Cs2MgFeH6 (P-3m1)

This crystal was derived from Rb2MgFeH6 (P-3m1; itself a constructed crystal) by replacing Rb by Cs.

The geometry is from HSE06 (our DFT code, 420 eV cutoff) under symmetry constraints. Values from r2SCAN (our DFT code), the machine-learned potential PET-OMat-S and PBEsol (our DFT code) follow a separate relaxation.

Computing times, on virtual CPUs of a shared AMD EPYC server
Method | k-points | One run
HSE06 (our DFT code) | 5×5×5 | 50 s on 2 CPUs
PBEsol (our DFT code) | 5×5×5 | 12 s on 1 CPU
r2SCAN (our DFT code) | 5×5×5 | 24 s on 1 CPU
HSE06+BSE (VASP) | 5×5×5 | not given
PET-OMat-S | n/a | under 1 s on 1 CPU
One run is the wall time to compute the 10-atom cell from scratch, at fixed geometry with those k-points, plus any analysis of its bands, orbitals and charges, which differs between methods. The time of a method with +BSE in its name includes its semilocal bands and screening, but not the run whose gap it borrows.

The properties listed below are for a state with no moment on Fe.

data_Cs2MgFeH6
_symmetry_space_group_name_H-M 'P-3m1'
_symmetry_Int_Tables_number 164
_cell_length_a 6.305
_cell_length_b 6.305
_cell_length_c 4.791
_cell_angle_alpha 90
_cell_angle_beta 90
_cell_angle_gamma 120
loop_
_atom_site_label
_atom_site_fract_x
_atom_site_fract_y
_atom_site_fract_z
H1 0.1243 0.2485 0.3026
Mg1 0 0 0
Fe1 0 0 0.5
Cs1 0.6667 0.3333 0.2698

Property | HSE06 | r2SCAN | PET-OMat-S | PBEsol
Band gap (eV) | 3.56 | 1.88 | n/a | 1.33
Formation energy (eV/atom) | −0.258 | −0.300 | −0.256 | −0.303
Volume per atom (Å³) | 16.50 | 16.43 | 17.04 | 15.92
Bulk modulus (GPa) | 22 | 23 | 19 | 21
Harmonic-mean electron mass (m_e) | n/a | 1.020 | n/a | 1.017
Shear modulus (GPa) | 13 | 13 | 8 | 12
Debye temperature from elasticity (K) | 251 | 252 | 198 | 242

Excitons were added by the Bethe-Salpeter equation (HSE06+BSE, in VASP), on r2SCAN bands moved rigidly to the gap of HSE06. In tests, such excitons' binding energies lay 10 to 90% above those of published calculations. The ions are held still. In a polar crystal their screening weakens the real binding, at times severalfold if it is well under 1 eV. In HSE06+BSE, the lowest direct exciton's binding energy is 2.36 eV. The binding energy counts from the smallest direct gap, and that exciton is dark or weak.

At 0 K, PBEsol finds no imaginary vibration at the zone centre, though PET-OMat-S finds it unstable, with imaginary vibration in a supercell of 80 atoms (down to 28i cm⁻¹).